Relaxed crystal structures

ZnSe2O5 (Pbcn), relaxed in r2SCAN:
{"group": "Pbcn", "cell": {"a": 6.801, "b": 10.437, "c": 6.054}, "sites": [["Zn", "4c", 0, 0.0597, 0.25], ["Se", "8d", 0.132, 0.3453, 0.0296], ["O", "4c", 0, 0.4308, 0.25], ["O", "8d", 0.1579, 0.0669, 0.5449], ["O", "8d", 0.1952, 0.2097, 0.1568]]}

Sn2O(SO4) (C2/m), relaxed in r2SCAN:
{"group": "C2/m", "cell": {"a": 13.81, "b": 5.545, "c": 6.889, "beta": 116.91}, "sites": [["Sn", "4i", 0.1433, 0, 0.128], ["Sn", "4i", 0.5154, 0, 0.2636], ["S", "4i", 0.1634, 0, 0.6868], ["O", "4i", 0.0959, 0, 0.4484], ["O", "4i", 0.2801, 0, 0.7431], ["O", "8j", 0.1385, 0.2157, 0.7868], ["O", "4g", 0, 0.252, 0]]}

Sn2WO5 (C2/m), relaxed in r2SCAN:
{"group": "C2/m", "cell": {"a": 14.561, "b": 5.691, "c": 7.269, "beta": 117.31}, "sites": [["Sn", "4i", 0.1285, 0, 0.1577], ["Sn", "4i", 0.4971, 0, 0.2414], ["W", "4i", 0.1597, 0, 0.6899], ["O", "4i", 0.081, 0, 0.4113], ["O", "4i", 0.2895, 0, 0.7399], ["O", "8j", 0.1347, 0.2528, 0.8049], ["O", "4g", 0, 0.248, 0]]}

TiSb2O5 (Pbcn), relaxed in r2SCAN:
{"group": "Pbcn", "cell": {"a": 7.348, "b": 10.492, "c": 5.974}, "sites": [["Ti", "4c", 0, 0.0653, 0.25], ["Sb", "8d", 0.1206, 0.3479, -0.0035], ["O", "4c", 0, 0.4433, 0.25], ["O", "8d", 0.1371, 0.0642, 0.5475], ["O", "8d", 0.1728, 0.191, 0.1809]]}

TiSb2O5 (C2/c), relaxed in r2SCAN:
{"group": "C2/c", "cell": {"a": 18.233, "b": 4.633, "c": 5.655, "beta": 96.21}, "sites": [["Ti", "4e", 0, 0.1225, 0.25], ["Sb", "8f", 0.1615, -0.231, 0.1416], ["O", "4e", 0, 0.4786, 0.25], ["O", "8f", 0.0721, 0.0056, 0.0231], ["O", "8f", 0.2061, -0.0764, -0.1409]]}

HgTe2O5 (Pbcn), relaxed in r2SCAN:
{"group": "Pbcn", "cell": {"a": 7.361, "b": 12.089, "c": 6.292}, "sites": [["Hg", "4c", 0, 0.0671, 0.25], ["Te", "8d", 0.1238, 0.3428, 0.0224], ["O", "4c", 0, 0.428, 0.25], ["O", "8d", 0.1735, 0.063, 0.5246], ["O", "8d", 0.21, 0.2322, 0.2001]]}

Sn2WO5 (P212121), no spin, relaxed in r2SCAN:
{"group": "P2_12_12_1", "cell": {"a": 7.48, "b": 5.654, "c": 11.352}, "sites": [["W", "4a", 0.1647, 0.2436, 0.3044], ["Sn", "4a", 0.1515, 0.2248, 0.6803], ["Sn", "4a", 0.546, 0.338, 0.9963], ["O", "4a", -0.0433, -0.0187, 0.274], ["O", "4a", 0.2998, -0.0453, 0.3533], ["O", "4a", 0.3704, 0.4129, 0.3208], ["O", "4a", 0.0528, 0.302, 0.4441], ["O", "4a", 0.2319, 0.1139, 0.1428]]}

BaTi2O5 (C2/m), relaxed in r2SCAN:
{"group": "C2/m", "cell": {"a": 16.939, "b": 3.885, "c": 9.524, "beta": 103.04}, "sites": [["Ba", "4i", 0.3688, 0, 0.0157], ["Ba", "2d", 0, 0.5, 0.5], ["Ti", "4i", 0.0383, 0, 0.2093], ["Ti", "4i", 0.2055, 0, 0.3732], ["Ti", "4i", 0.833, 0, 0.3031], ["O", "4i", 0.5344, 0, 0.2085], ["O", "4i", 0.1077, 0, 0.4253], ["O", "4i", 0.1521, 0, 0.1867], ["O", "4i", 0.3244, 0, 0.3381], ["O", "4i", 0.7353, 0, 0.3995], ["O", "4i", 0.7887, 0, 0.122], ["O", "4i", 0.9417, 0, 0.2882], ["O", "2a", 0, 0, 0]]}

ZnTe2O5 (Pbcn), relaxed in r2SCAN:
{"group": "Pbcn", "cell": {"a": 7.273, "b": 10.753, "c": 5.994}, "sites": [["Zn", "4c", 0, 0.0568, 0.25], ["Te", "8d", 0.1336, 0.3455, 0.0085], ["O", "4c", 0, 0.4377, 0.25], ["O", "8d", 0.1487, 0.0646, 0.5463], ["O", "8d", 0.1931, 0.2074, 0.1851]]}

Ti2SnO5 (P21/c), relaxed in r2SCAN:
{"group": "P2_1/c", "cell": {"a": 14.91, "b": 5.562, "c": 5.189, "beta": 91.5}, "sites": [["Sn", "4e", 0.3952, 0.0748, 0.7007], ["Ti", "4e", 0.0787, 0.0946, 0.8703], ["Ti", "4e", 0.2259, 0.5952, 0.8847], ["O", "4e", 0.0063, 0.1455, 0.1842], ["O", "4e", 0.1421, 0.1146, 0.5496], ["O", "4e", 0.1628, 0.6099, 0.5498], ["O", "4e", 0.294, 0.6653, 0.2045], ["O", "4e", 0.3233, 0.1362, 0.3504]]}

Ti2SnO5 (P21/c), relaxed in r2SCAN:
{"group": "P2_1/c", "cell": {"a": 14.711, "b": 5.538, "c": 5.095, "beta": 96.09}, "sites": [["Sn", "4e", 0.3926, 0.453, 0.7154], ["Ti", "4e", 0.0815, 0.0865, 0.1575], ["Ti", "4e", 0.2335, 0.583, 0.2027], ["O", "4e", 0.0074, 0.1461, 0.8166], ["O", "4e", 0.1476, 0.1185, 0.5066], ["O", "4e", 0.1675, 0.6157, 0.515], ["O", "4e", 0.307, 0.6631, 0.9172], ["O", "4e", 0.3215, 0.1425, 0.8471]]}

Zr2SnO5 (P21/c), relaxed in r2SCAN:
{"group": "P2_1/c", "cell": {"a": 15.983, "b": 5.301, "c": 5.176, "beta": 92.4}, "sites": [["Sn", "4e", 0.3963, 0.4694, 0.7491], ["Zr", "4e", 0.0876, 0.0394, 0.1807], ["Zr", "4e", 0.2309, 0.9628, 0.7104], ["O", "4e", 0.0255, 0.3579, 0.3127], ["O", "4e", 0.1431, 0.7645, 0.4406], ["O", "4e", 0.1747, 0.2424, 0.453], ["O", "4e", 0.2892, 0.633, 0.5825], ["O", "4e", 0.344, 0.375, 0.1073]]}

Zr2SnO5 (P21/c), relaxed in r2SCAN:
{"group": "P2_1/c", "cell": {"a": 30.657, "b": 5.249, "c": 5.338, "beta": 96.23}, "sites": [["Sn", "4e", 0.3713, 0.9733, 0.6675], ["Sn", "4e", 0.4616, 0.011, 0.226], ["Zr", "4e", 0.0372, 0.9577, 0.7781], ["Zr", "4e", 0.1292, 0.0421, 0.169], ["Zr", "4e", 0.2038, 0.959, 0.7251], ["Zr", "4e", 0.2957, 0.038, 0.1139], ["O", "4e", 0.0084, 0.2424, 0.5198], ["O", "4e", 0.0717, 0.6665, 0.6328], ["O", "4e", 0.0947, 0.3336, 0.3141], ["O", "4e", 0.1582, 0.7577, 0.4274], ["O", "4e", 0.1748, 0.2431, 0.467], ["O", "4e", 0.2385, 0.67, 0.578], ["O", "4e", 0.2609, 0.3312, 0.2628], ["O", "4e", 0.3267, 0.7513, 0.3765], ["O", "4e", 0.3405, 0.2444, 0.4077], ["O", "4e", 0.5035, 0.25, 0.5023]]}

Zr2SnO5 (P21/c), relaxed in r2SCAN:
{"group": "P2_1/c", "cell": {"a": 15.422, "b": 5.767, "c": 5.369, "beta": 94.45}, "sites": [["Sn", "4e", 0.4041, 0.4344, 0.7286], ["Zr", "4e", 0.0863, 0.0776, 0.1675], ["Zr", "4e", 0.2454, 0.5756, 0.2003], ["O", "4e", 0.0121, 0.1568, 0.8294], ["O", "4e", 0.157, 0.1402, 0.5096], ["O", "4e", 0.1735, 0.6409, 0.5067], ["O", "4e", 0.3161, 0.646, 0.8906], ["O", "4e", 0.3371, 0.145, 0.8772]]}
